Relaxed surfaces of BaZn11 (I41/amd)

Miller indices refer to the conventional cell with roughly a = 10.7 Å, c = 6.9 Å. A slab's termination, or an adsorbate's site, needn't be the most stable one. Unless it was free, the lattice is the bulk crystal's, which may come from another functional.

A (100) slab with Ba2Zn4 beyond the crystal's formula (Ba6Zn48), relaxed in r2SCAN:
54
Lattice="6.9059 0 0 0 10.7036 0 0 0 26.5036" pbc="T T F"
Ba 4.259 2.676 7.637
Ba 2.647 8.028 7.637
Zn 0 0 7.903
Zn 0 5.352 7.903
Zn 0.728 2.676 8.125
Zn 6.178 8.028 8.125
Zn 2.18 0.453 9.142
Zn 2.18 4.899 9.142
Zn 4.726 5.805 9.142
Zn 4.726 10.25 9.142
Zn 6.389 1.351 10.113
Zn 6.389 4.001 10.113
Zn 0.517 6.702 10.113
Zn 0.517 9.353 10.113
Zn 1.704 2.676 10.59
Zn 5.202 8.028 10.59
Zn 3.876 1.347 10.989
Zn 3.876 4.005 10.989
Zn 3.03 6.699 10.989
Zn 3.03 9.357 10.989
Zn 1.277 0.452 11.906
Zn 1.277 4.9 11.906
Zn 5.629 5.804 11.906
Zn 5.629 10.252 11.906
Zn 3.453 0 13.252
Zn 2.551 2.676 13.252
Ba 6.011 2.676 13.252
Zn 3.453 5.352 13.252
Ba 0.895 8.028 13.252
Zn 4.354 8.028 13.252
Zn 1.277 0.452 14.597
Zn 1.277 4.9 14.597
Zn 5.629 5.804 14.597
Zn 5.629 10.252 14.597
Zn 3.876 1.347 15.514
Zn 3.876 4.005 15.514
Zn 3.03 6.699 15.514
Zn 3.03 9.357 15.514
Zn 1.704 2.676 15.913
Zn 5.202 8.028 15.913
Zn 6.389 1.351 16.391
Zn 6.389 4.001 16.391
Zn 0.517 6.702 16.391
Zn 0.517 9.353 16.391
Zn 2.18 0.453 17.361
Zn 2.18 4.899 17.361
Zn 4.726 5.805 17.361
Zn 4.726 10.25 17.361
Zn 0.728 2.676 18.378
Zn 6.178 8.028 18.378
Zn 0 0 18.601
Zn 0 5.352 18.601
Ba 4.259 2.676 18.867
Ba 2.647 8.028 18.867

A (100) slab with Ba4Zn6 beyond the crystal's formula (Ba12Zn94), relaxed in r2SCAN:
106
Lattice="10.7036 0 0 0 13.8118 0 0 0 26.5036" pbc="T T F"
Ba 2.676 2.669 7.648
Ba 2.676 9.582 7.628
Ba 8.028 4.405 7.732
Ba 8.028 11.136 7.697
Zn 0.03 13.808 7.906
Zn 5.321 13.808 7.906
Zn 0.301 6.978 7.955
Zn 5.051 6.978 7.955
Zn 2.676 6.171 8.132
Zn 2.676 13.118 8.108
Zn 8.028 0.771 8.151
Zn 5.824 2.178 9.126
Zn 10.231 2.178 9.126
Zn 0.45 4.753 9.146
Zn 4.902 4.753 9.146
Zn 5.706 9.088 9.166
Zn 10.35 9.088 9.166
Zn 0.469 11.638 9.159
Zn 4.883 11.638 9.159
Zn 6.661 6.52 9.996
Zn 9.394 6.52 9.996
Zn 1.348 0.54 10.117
Zn 4.004 0.54 10.117
Zn 6.703 13.306 10.105
Zn 9.353 13.306 10.105
Zn 1.413 7.464 10.262
Zn 3.938 7.464 10.262
Zn 8.028 8.613 10.44
Zn 8.028 1.729 10.63
Zn 2.676 5.199 10.588
Zn 2.676 12.141 10.58
Zn 6.68 3.909 10.947
Zn 9.376 3.909 10.947
Zn 1.348 3.034 10.977
Zn 4.004 3.034 10.977
Zn 6.698 10.766 10.967
Zn 9.357 10.766 10.967
Zn 1.37 9.968 11.055
Zn 3.982 9.968 11.055
Zn 5.803 1.279 11.913
Zn 10.253 1.279 11.913
Zn 0.452 5.646 11.904
Zn 4.9 5.646 11.904
Zn 5.824 8.218 11.904
Zn 10.232 8.218 11.904
Zn 0.445 12.541 11.898
Zn 4.907 12.541 11.898
Ba 8.028 6.008 13.131
Zn 0.019 3.451 13.235
Zn 5.332 3.451 13.235
Zn 8.028 9.453 13.227
Zn 2.676 11.262 13.241
Ba 2.676 0.907 13.252
Zn 8.028 2.55 13.262
Zn 2.676 4.359 13.276
Zn 5.371 10.361 13.269
Zn 10.684 10.361 13.269
Ba 8.028 12.905 13.252
Ba 2.676 7.803 13.373
Zn 5.797 1.271 14.606
Zn 10.259 1.271 14.606
Zn 0.472 5.594 14.6
Zn 4.88 5.594 14.6
Zn 5.804 8.166 14.6
Zn 10.252 8.166 14.6
Zn 0.451 12.533 14.59
Zn 4.901 12.533 14.59
Zn 6.721 3.844 15.449
Zn 9.334 3.844 15.449
Zn 1.347 3.046 15.536
Zn 4.005 3.046 15.536
Zn 6.699 10.778 15.527
Zn 9.356 10.778 15.527
Zn 1.328 9.903 15.556
Zn 4.024 9.903 15.556
Zn 8.028 1.671 15.923
Zn 8.028 8.613 15.915
Zn 2.676 12.083 15.874
Zn 2.676 5.199 16.064
Zn 6.765 6.348 16.242
Zn 9.29 6.348 16.242
Zn 1.351 0.505 16.398
Zn 4.001 0.505 16.398
Zn 6.7 13.272 16.386
Zn 9.355 13.272 16.386
Zn 1.31 7.292 16.508
Zn 4.042 7.292 16.508
Zn 5.82 2.174 17.345
Zn 10.235 2.174 17.345
Zn 0.354 4.724 17.337
Zn 4.998 4.724 17.337
Zn 5.801 9.058 17.358
Zn 10.254 9.058 17.358
Zn 0.473 11.634 17.378
Zn 4.879 11.634 17.378
Zn 8.028 0.694 18.395
Zn 8.028 7.641 18.372
Zn 2.676 13.041 18.352
Zn 5.653 6.834 18.548
Zn 10.403 6.834 18.548
Zn 5.382 0.004 18.597
Zn 10.673 0.004 18.597
Ba 2.676 2.676 18.807
Ba 2.676 9.407 18.771
Ba 8.028 4.229 18.876
Ba 8.028 11.143 18.856

A (100) slab with Ba4Zn2 beyond the crystal's formula (Ba8Zn46), relaxed in r2SCAN:
54
Lattice="6.9059 0 0 0 10.7036 0 0 0 26.5036" pbc="T T F"
Ba 6.004 8.028 6.859
Ba 4.277 2.676 7.617
Zn 0.036 0.291 7.876
Zn 0.036 5.061 7.876
Ba 2.575 8.028 7.952
Zn 0.783 2.676 8.198
Zn 4.752 5.728 9.114
Zn 4.752 10.327 9.114
Zn 2.183 0.494 9.212
Zn 2.183 4.858 9.212
Zn 0.396 6.668 9.969
Zn 0.396 9.387 9.969
Zn 6.378 1.385 10.205
Zn 6.378 3.967 10.205
Zn 5.175 8.028 10.396
Zn 1.702 2.676 10.683
Zn 3.891 1.369 11.023
Zn 3.891 3.983 11.023
Zn 3.03 6.669 10.991
Zn 3.03 9.387 10.991
Zn 1.248 0.43 11.92
Zn 1.248 4.922 11.92
Zn 5.601 5.837 11.894
Zn 5.601 10.219 11.894
Ba 0.884 8.028 13.155
Zn 4.35 8.028 13.179
Zn 3.453 0 13.252
Zn 2.556 2.676 13.325
Ba 6.022 2.676 13.348
Zn 3.453 5.352 13.252
Zn 1.305 0.485 14.61
Zn 1.305 4.867 14.61
Zn 5.658 5.782 14.584
Zn 5.658 10.274 14.584
Zn 3.876 1.317 15.513
Zn 3.876 4.035 15.513
Zn 3.015 6.721 15.48
Zn 3.015 9.335 15.48
Zn 5.204 8.028 15.821
Zn 1.731 2.676 16.107
Zn 0.528 6.737 16.298
Zn 0.528 9.319 16.298
Zn 6.51 1.316 16.535
Zn 6.51 4.036 16.535
Zn 4.723 5.846 17.291
Zn 4.723 10.21 17.291
Zn 2.154 0.376 17.39
Zn 2.154 4.976 17.39
Zn 6.123 8.028 18.306
Ba 4.331 2.676 18.552
Zn 6.87 5.643 18.628
Zn 6.87 10.413 18.628
Ba 2.629 8.028 18.887
Ba 0.902 2.676 19.644

A (100) slab with Ba4Zn10 beyond the crystal's formula (Ba12Zn98), relaxed in r2SCAN:
110
Lattice="10.7036 0 0 0 13.8118 0 0 0 29.1652" pbc="T T F"
Zn 9.879 2.629 8.65
Zn 0.832 4.292 8.635
Ba 2.615 0.861 8.939
Ba 8.087 6.044 8.939
Ba 2.644 7.696 8.967
Ba 8.061 13.023 8.968
Zn 0.013 10.361 9.242
Zn 5.346 10.359 9.216
Zn 5.353 3.456 9.319
Zn 7.627 2.609 9.479
Zn 3.078 4.296 9.476
Zn 8.024 9.621 9.459
Zn 2.682 11.094 9.458
Zn 5.84 8.195 10.444
Zn 4.864 12.524 10.444
Zn 5.719 1.196 10.508
Zn 4.987 5.711 10.51
Zn 10.222 8.216 10.506
Zn 0.482 12.506 10.511
Zn 10.306 1.187 10.604
Zn 0.392 5.717 10.603
Zn 1.278 3.059 11.273
Zn 9.421 3.85 11.284
Zn 4.008 9.84 11.429
Zn 6.693 10.876 11.424
Zn 9.349 10.876 11.446
Zn 3.921 2.875 11.484
Zn 6.78 4.03 11.487
Zn 1.359 9.838 11.452
Zn 8.014 1.733 11.947
Zn 2.688 5.171 11.944
Zn 8.021 8.674 11.943
Zn 2.681 12.043 11.943
Zn 1.399 0.439 12.333
Zn 9.306 6.47 12.334
Zn 3.997 7.359 12.316
Zn 6.705 13.357 12.314
Zn 4.018 0.389 12.354
Zn 6.685 6.516 12.356
Zn 1.354 7.361 12.365
Zn 9.349 13.354 12.366
Zn 5.788 2.188 13.232
Zn 10.266 2.164 13.23
Zn 0.439 4.742 13.232
Zn 4.913 4.717 13.235
Zn 5.799 9.084 13.238
Zn 10.254 9.086 13.245
Zn 0.45 11.629 13.246
Zn 4.905 11.633 13.237
Zn 0.035 0.003 14.582
Zn 5.411 0.003 14.582
Zn 8.051 0.893 14.583
Ba 2.656 2.581 14.582
Ba 8.048 4.325 14.584
Zn 2.652 6.013 14.582
Zn 5.292 6.903 14.584
Zn 10.668 6.903 14.583
Zn 7.998 7.805 14.583
Ba 2.677 9.482 14.585
Ba 8.027 11.236 14.58
Zn 2.706 12.912 14.582
Zn 5.791 2.189 15.931
Zn 10.265 2.164 15.933
Zn 0.438 4.742 15.935
Zn 4.915 4.717 15.933
Zn 5.799 9.085 15.929
Zn 10.254 9.089 15.919
Zn 0.45 11.632 15.921
Zn 4.905 11.634 15.927
Zn 1.398 0.436 16.831
Zn 4.018 0.389 16.81
Zn 6.686 6.517 16.811
Zn 9.304 6.467 16.832
Zn 1.355 7.363 16.799
Zn 6.706 13.358 16.849
Zn 9.349 13.357 16.8
Zn 3.999 7.361 16.851
Zn 8.015 1.735 17.221
Zn 2.689 5.173 17.219
Zn 8.022 8.674 17.223
Zn 2.682 12.043 17.223
Zn 3.924 2.876 17.678
Zn 6.783 4.031 17.681
Zn 1.355 9.842 17.719
Zn 4.01 9.842 17.741
Zn 6.695 10.878 17.737
Zn 9.344 10.879 17.713
Zn 1.283 3.056 17.881
Zn 9.426 3.847 17.892
Zn 10.311 1.189 18.563
Zn 0.398 5.719 18.561
Zn 5.717 1.195 18.655
Zn 4.985 5.71 18.657
Zn 5.839 8.193 18.722
Zn 10.222 8.212 18.655
Zn 0.482 12.501 18.659
Zn 4.864 12.523 18.721
Zn 7.626 2.61 19.69
Zn 3.077 4.296 19.687
Zn 8.021 9.624 19.707
Zn 2.679 11.097 19.706
Zn 5.351 3.45 19.846
Zn 5.358 10.359 19.949
Zn 10.69 10.357 19.923
Ba 2.617 0.862 20.226
Ba 8.088 6.045 20.226
Ba 2.642 7.695 20.197
Ba 8.06 13.022 20.198
Zn 9.872 2.614 20.53
Zn 0.825 4.277 20.516

A (100) slab with Ba2Zn2 beyond the crystal's formula (Ba6Zn46), relaxed in r2SCAN:
52
Lattice="6.9059 0 0 0 10.7036 0 0 0 26.5036" pbc="T T F"
Ba 4.224 2.676 7.639
Ba 2.558 8.028 7.769
Zn 6.841 0.296 7.951
Zn 6.841 5.056 7.951
Zn 0.735 2.676 8.13
Zn 2.153 0.46 9.156
Zn 2.153 4.892 9.156
Zn 4.731 5.722 9.154
Zn 4.731 10.333 9.154
Zn 0.387 6.672 9.992
Zn 0.387 9.383 9.992
Zn 6.338 1.408 10.258
Zn 6.338 3.944 10.258
Zn 5.181 8.028 10.452
Zn 1.678 2.676 10.598
Zn 3.022 6.684 10.94
Zn 3.022 9.371 10.94
Zn 3.844 1.368 11.036
Zn 3.844 3.984 11.036
Zn 1.259 0.44 11.899
Zn 1.259 4.912 11.899
Zn 5.593 5.826 11.905
Zn 5.593 10.229 11.905
Ba 0.902 8.028 13.137
Zn 4.358 8.028 13.224
Zn 3.453 0 13.252
Zn 2.548 2.676 13.279
Zn 3.453 5.352 13.252
Ba 6.004 2.676 13.367
Zn 1.313 0.475 14.599
Zn 1.313 4.877 14.599
Zn 5.647 5.792 14.604
Zn 5.647 10.264 14.604
Zn 3.062 6.72 15.468
Zn 3.062 9.336 15.468
Zn 3.884 1.332 15.564
Zn 3.884 4.019 15.564
Zn 5.228 8.028 15.905
Zn 1.725 2.676 16.052
Zn 0.568 6.76 16.246
Zn 0.568 9.296 16.246
Zn 6.519 1.321 16.511
Zn 6.519 4.031 16.511
Zn 2.175 0.37 17.35
Zn 2.175 4.982 17.35
Zn 4.753 5.812 17.347
Zn 4.753 10.243 17.347
Zn 6.171 8.028 18.374
Zn 0.065 5.648 18.552
Zn 0.065 10.408 18.552
Ba 4.348 2.676 18.735
Ba 2.682 8.028 18.865

A (100) slab with Ba4Zn2 beyond the crystal's formula (Ba12Zn90), relaxed in r2SCAN:
102
Lattice="12.7381 0 0 5.2501 11.6059 0 0 0 26.5036" pbc="T T F"
Ba 8.12 2.169 7.69
Ba 13.515 3.724 7.797
Ba 4.41 8.015 7.758
Ba 9.827 9.438 7.794
Zn 4.415 2.901 7.942
Zn 0.037 0.072 7.956
Zn 2.624 0.824 8.16
Zn 6.018 4.982 8.206
Zn 15.451 11.075 8.247
Zn 5.291 0.816 9.122
Zn 7.399 7.279 9.127
Zn 6.812 10.011 9.135
Zn 12.822 10.746 9.126
Zn 11.203 1.703 9.198
Zn 3.589 5.014 9.205
Zn 10.488 4.229 9.296
Zn 14.332 6.708 9.36
Zn 8.096 4.769 9.922
Zn 9.868 6.806 9.967
Zn 12.221 8.325 9.984
Zn 14.827 9.101 10.015
Zn 3.046 2.605 10.134
Zn 5.927 3.18 10.104
Zn 0.861 1.194 10.167
Zn 17.151 10.433 10.157
Zn 12.155 5.849 10.483
Zn 8.445 11.573 10.597
Zn 9.586 0.025 10.712
Zn 5.791 5.789 10.659
Zn 8.497 9.016 10.935
Zn 10.769 10.478 10.911
Zn 7.253 1.068 10.98
Zn 9.434 2.55 10.978
Zn 5.768 8.347 11.042
Zn 12.247 3.317 11.074
Zn 14.421 4.713 11.089
Zn 3.557 6.957 11.067
Zn 11.697 0.831 11.941
Zn 4.806 1.566 11.872
Zn 4.166 4.21 11.918
Zn 10.072 4.972 11.912
Zn 7.921 6.638 11.875
Zn 13.183 10.049 11.887
Zn 6.333 10.786 11.931
Zn 13.8 7.397 11.976
Ba 7.218 3.619 13.202
Zn 12.63 5.109 13.195
Ba 10.758 7.992 13.198
Zn 8.878 10.882 13.232
Zn 11.588 11.577 13.214
Zn 9.102 0.694 13.308
Ba 1.776 2.184 13.302
Zn 10.866 2.901 13.252
Zn 2.656 5.831 13.289
Zn 5.366 6.527 13.272
Zn 7.122 8.704 13.252
Ba 16.224 9.417 13.306
Zn 13.182 10.011 14.528
Zn 11.66 0.831 14.591
Zn 4.828 1.593 14.586
Zn 4.188 4.237 14.632
Zn 10.035 4.972 14.563
Zn 7.911 6.623 14.573
Zn 13.799 7.36 14.617
Zn 6.324 10.771 14.628
Zn 7.311 1.09 15.415
Zn 9.486 2.486 15.429
Zn 10.687 10.452 15.437
Zn 12.298 3.252 15.525
Zn 14.479 4.735 15.523
Zn 8.476 9.061 15.462
Zn 3.475 6.931 15.592
Zn 5.747 8.393 15.569
Zn 3.203 0.014 15.845
Zn 12.146 5.778 15.792
Zn 5.799 5.836 15.906
Zn 14.827 11.56 16.021
Zn 8.133 4.609 16.337
Zn 9.831 6.976 16.347
Zn 3.068 2.623 16.4
Zn 5.948 3.198 16.37
Zn 12.156 8.307 16.489
Zn 14.761 9.084 16.519
Zn 17.114 10.602 16.537
Zn 0.898 1.034 16.582
Zn 12.651 10.701 17.143
Zn 11.244 1.574 17.208
Zn 5.405 0.788 17.299
Zn 10.53 4.1 17.305
Zn 3.703 4.987 17.382
Zn 14.16 6.663 17.378
Zn 7.432 7.398 17.369
Zn 6.845 10.13 17.377
Zn 2.976 0.82 18.298
Zn 6.371 4.979 18.344
Zn 11.531 6.334 18.256
Zn 8.957 5.731 18.548
Zn 4.579 2.902 18.562
Ba 8.217 2.079 18.706
Ba 4.417 7.971 18.709
Ba 9.834 9.394 18.746
Ba 13.612 3.634 18.814

A (100) slab with Ba5Zn9 beyond the crystal's formula (Ba12Zn86), relaxed in r2SCAN:
98
Lattice="12.7381 0 0 5.2501 11.6059 0 0 0 26.5036" pbc="T T F"
Ba 8.129 2.155 7.789
Ba 13.509 3.671 7.839
Ba 4.48 7.935 7.839
Ba 9.859 9.451 7.789
Zn 0 0 8.012
Zn 2.571 0.568 8.258
Zn 15.418 11.037 8.258
Zn 5.113 0.901 9.099
Zn 12.876 10.705 9.099
Zn 11.191 1.659 9.211
Zn 6.797 9.947 9.211
Zn 10.455 4.2 9.29
Zn 3.614 4.954 9.31
Zn 14.374 6.652 9.31
Zn 7.533 7.405 9.29
Zn 8.075 4.794 9.941
Zn 9.913 6.812 9.941
Zn 3.144 2.553 10.015
Zn 5.74 3.304 9.954
Zn 12.248 8.302 9.954
Zn 14.844 9.052 10.015
Zn 0.872 1.219 10.178
Zn 17.116 10.387 10.178
Zn 5.819 5.785 10.444
Zn 12.17 5.821 10.444
Zn 9.553 0.018 10.74
Zn 8.436 11.588 10.74
Zn 7.171 1.106 10.859
Zn 10.817 10.5 10.859
Zn 9.431 2.529 10.997
Zn 8.558 9.077 10.997
Zn 12.245 3.298 11.08
Zn 14.414 4.688 11.105
Zn 3.574 6.918 11.105
Zn 5.743 8.308 11.08
Zn 11.691 0.818 11.945
Zn 4.802 1.6 11.893
Zn 4.173 4.257 11.937
Zn 10.068 4.965 11.889
Zn 7.92 6.641 11.889
Zn 13.815 7.348 11.937
Zn 13.186 10.006 11.893
Zn 6.298 10.788 11.945
Zn 6.369 0 13.159
Ba 7.215 3.614 13.17
Zn 12.612 5.093 13.178
Zn 5.376 6.513 13.178
Ba 10.773 7.992 13.17
Zn 9.12 0.71 13.326
Ba 1.779 2.189 13.333
Zn 10.866 2.901 13.252
Zn 2.625 5.803 13.345
Zn 7.122 8.704 13.252
Ba 16.209 9.417 13.333
Zn 8.868 10.896 13.326
Zn 11.664 0.838 14.615
Zn 4.821 1.546 14.566
Zn 4.192 4.203 14.611
Zn 10.042 4.985 14.558
Zn 7.947 6.621 14.558
Zn 13.796 7.403 14.611
Zn 13.168 10.06 14.566
Zn 6.324 10.768 14.615
Zn 7.318 1.115 15.399
Zn 9.487 2.505 15.424
Zn 8.501 9.101 15.424
Zn 10.67 10.491 15.399
Zn 12.302 3.274 15.506
Zn 5.687 8.332 15.506
Zn 14.561 4.697 15.645
Zn 3.427 6.909 15.645
Zn 5.809 5.821 15.764
Zn 12.18 5.785 15.764
Zn 3.176 0.018 16.059
Zn 14.813 11.588 16.059
Zn 8.122 4.584 16.326
Zn 9.866 7.022 16.326
Zn 3.254 2.499 16.549
Zn 5.85 3.25 16.488
Zn 12.138 8.356 16.488
Zn 14.735 9.107 16.549
Zn 0.919 1.009 16.563
Zn 17.069 10.597 16.563
Zn 5.38 0.849 17.194
Zn 11.277 1.602 17.214
Zn 6.711 10.003 17.214
Zn 12.608 10.757 17.194
Zn 10.541 4.144 17.292
Zn 7.447 7.462 17.292
Zn 3.881 4.902 17.405
Zn 14.107 6.704 17.405
Zn 6.423 5.234 18.246
Zn 11.565 6.371 18.246
Zn 8.994 5.803 18.492
Ba 8.224 2.132 18.664
Ba 13.603 3.648 18.715
Ba 4.385 7.958 18.715
Ba 9.765 9.474 18.664

A (100) slab with Ba4Zn2 beyond the crystal's formula (Ba12Zn90), relaxed in r2SCAN:
102
Lattice="10.7036 0 0 0 13.8118 0 0 0 29.1652" pbc="T T F"
Zn 9.903 2.592 8.608
Zn 0.799 4.311 8.612
Ba 2.614 0.84 9.071
Ba 8.09 6.065 9.071
Ba 2.648 7.705 9.144
Ba 8.056 13.014 9.144
Zn 5.352 3.453 9.313
Zn 7.645 2.591 9.454
Zn 3.058 4.316 9.454
Zn 5.738 1.2 10.524
Zn 4.965 5.706 10.525
Zn 10.278 1.185 10.608
Zn 0.425 5.722 10.608
Zn 5.72 8.223 10.64
Zn 4.984 12.495 10.64
Zn 10.337 8.227 10.687
Zn 0.367 12.492 10.687
Zn 1.284 3.049 11.262
Zn 9.42 3.857 11.262
Zn 1.318 10.014 11.316
Zn 4.038 10.008 11.295
Zn 6.667 10.711 11.296
Zn 9.385 10.705 11.316
Zn 3.924 2.883 11.467
Zn 6.78 4.024 11.468
Zn 8.027 8.644 11.827
Zn 2.677 12.074 11.827
Zn 8.016 1.743 11.943
Zn 2.687 5.163 11.943
Zn 1.413 0.466 12.345
Zn 9.289 6.441 12.344
Zn 3.989 0.413 12.365
Zn 6.714 6.493 12.365
Zn 1.381 7.348 12.425
Zn 3.974 7.353 12.389
Zn 6.73 13.366 12.389
Zn 9.323 13.37 12.425
Zn 5.788 2.195 13.227
Zn 10.275 2.181 13.223
Zn 0.429 4.724 13.222
Zn 4.915 4.711 13.227
Zn 5.819 9.073 13.262
Zn 10.238 9.064 13.273
Zn 4.885 11.645 13.262
Zn 0.465 11.654 13.274
Zn 0.071 0.028 14.583
Zn 5.347 0.015 14.583
Zn 8.031 0.832 14.583
Ba 2.652 2.61 14.583
Ba 8.052 4.296 14.582
Zn 2.673 6.074 14.582
Zn 5.357 6.891 14.583
Zn 10.633 6.878 14.582
Zn 8.014 7.807 14.582
Ba 2.668 9.507 14.582
Ba 8.035 11.211 14.583
Zn 2.689 12.911 14.583
Zn 5.788 2.195 15.938
Zn 10.275 2.182 15.943
Zn 0.429 4.724 15.943
Zn 4.916 4.711 15.938
Zn 5.819 9.072 15.903
Zn 10.238 9.064 15.892
Zn 4.885 11.645 15.903
Zn 0.465 11.653 15.892
Zn 1.38 7.348 16.74
Zn 9.323 13.37 16.741
Zn 3.989 0.412 16.8
Zn 1.414 0.465 16.821
Zn 9.29 6.44 16.821
Zn 6.715 6.493 16.8
Zn 3.973 7.352 16.776
Zn 6.73 13.365 16.777
Zn 8.016 1.742 17.222
Zn 2.687 5.163 17.222
Zn 8.026 8.644 17.338
Zn 2.677 12.073 17.338
Zn 3.924 2.882 17.698
Zn 6.78 4.023 17.698
Zn 1.318 10.013 17.849
Zn 9.386 10.704 17.849
Zn 1.284 3.049 17.904
Zn 9.419 3.857 17.904
Zn 4.037 10.007 17.869
Zn 6.666 10.71 17.87
Zn 5.719 8.222 18.525
Zn 10.337 8.226 18.478
Zn 0.367 12.491 18.478
Zn 4.984 12.495 18.526
Zn 5.739 1.2 18.641
Zn 10.278 1.184 18.557
Zn 0.426 5.72 18.557
Zn 4.965 5.706 18.641
Zn 7.646 2.59 19.711
Zn 3.058 4.315 19.711
Zn 5.352 3.453 19.853
Ba 2.648 7.704 20.021
Ba 8.056 13.013 20.022
Ba 2.613 0.841 20.094
Ba 8.09 6.066 20.094
Zn 9.904 2.595 20.553
Zn 0.801 4.314 20.557

A (100) slab with Ba5Zn7 beyond the crystal's formula (Ba12Zn84), relaxed in r2SCAN:
96
Lattice="10.7036 0 0 0 13.8118 0 0 0 26.5036" pbc="T T F"
Ba 2.67 2.682 7.828
Ba 2.641 9.494 7.828
Ba 8.034 11.147 7.839
Ba 8.028 4.182 7.889
Zn 0.32 0.038 7.973
Zn 2.629 12.873 8.215
Zn 4.813 11.717 9.084
Zn 10.331 2.152 9.193
Zn 0.387 11.609 9.196
Zn 5.73 2.192 9.309
Zn 0.343 4.744 9.342
Zn 5.004 4.729 9.328
Zn 10.317 9.037 9.302
Zn 5.679 9.058 9.29
Zn 6.623 13.444 9.946
Zn 9.328 13.401 9.94
Zn 4.076 0.418 10.004
Zn 6.676 6.546 9.959
Zn 9.367 6.568 9.955
Zn 4.05 7.246 9.979
Zn 1.287 7.252 9.998
Zn 1.507 0.577 10.222
Zn 8.022 1.691 10.47
Zn 2.675 5.198 10.486
Zn 8 8.648 10.502
Zn 2.649 12.089 10.7
Zn 6.671 10.857 10.897
Zn 1.363 9.913 11.028
Zn 3.982 9.93 11.034
Zn 9.312 10.808 11.01
Zn 1.379 3.044 11.078
Zn 3.938 3.012 11.081
Zn 9.335 3.824 11.084
Zn 6.741 3.857 11.111
Zn 5.792 1.292 11.939
Zn 10.265 1.276 11.87
Zn 0.448 5.609 11.935
Zn 4.893 5.604 11.927
Zn 5.814 8.186 11.924
Zn 10.222 8.204 11.927
Zn 4.903 12.537 11.876
Zn 0.408 12.581 11.877
Zn 8.033 2.602 13.226
Ba 2.672 7.769 13.231
Zn 8.041 9.471 13.237
Zn 5.415 10.377 13.2
Zn 10.675 10.391 13.219
Ba 8.014 12.96 13.159
Ba 2.689 0.852 13.345
Zn 0.028 3.42 13.284
Zn 5.288 3.434 13.303
Zn 2.663 4.341 13.267
Ba 8.032 6.043 13.273
Zn 2.67 11.21 13.278
Zn 10.295 1.231 14.627
Zn 5.8 1.275 14.628
Zn 0.481 5.607 14.577
Zn 4.89 5.626 14.58
Zn 5.81 8.208 14.576
Zn 10.255 8.202 14.569
Zn 0.438 12.536 14.633
Zn 4.912 12.52 14.565
Zn 1.369 9.988 15.419
Zn 3.963 9.955 15.393
Zn 6.765 10.799 15.423
Zn 9.324 10.767 15.426
Zn 1.392 3.003 15.494
Zn 6.722 3.882 15.47
Zn 9.34 3.899 15.475
Zn 4.033 2.955 15.607
Zn 8.055 1.722 15.803
Zn 2.703 5.163 16.002
Zn 8.029 8.614 16.018
Zn 2.681 12.121 16.034
Zn 9.197 13.235 16.281
Zn 6.654 6.566 16.525
Zn 9.417 6.56 16.505
Zn 1.337 7.244 16.548
Zn 4.028 7.266 16.545
Zn 6.628 13.394 16.5
Zn 1.376 0.411 16.563
Zn 4.08 0.367 16.557
Zn 0.386 4.775 17.202
Zn 5.024 4.753 17.213
Zn 5.699 9.083 17.176
Zn 10.361 9.068 17.161
Zn 4.974 11.62 17.194
Zn 10.317 2.203 17.308
Zn 0.373 11.659 17.31
Zn 5.891 2.095 17.42
Zn 8.075 0.939 18.288
Zn 10.383 13.774 18.531
Ba 2.676 9.63 18.615
Ba 2.67 2.665 18.665
Ba 8.063 4.318 18.675
Ba 8.034 11.13 18.675
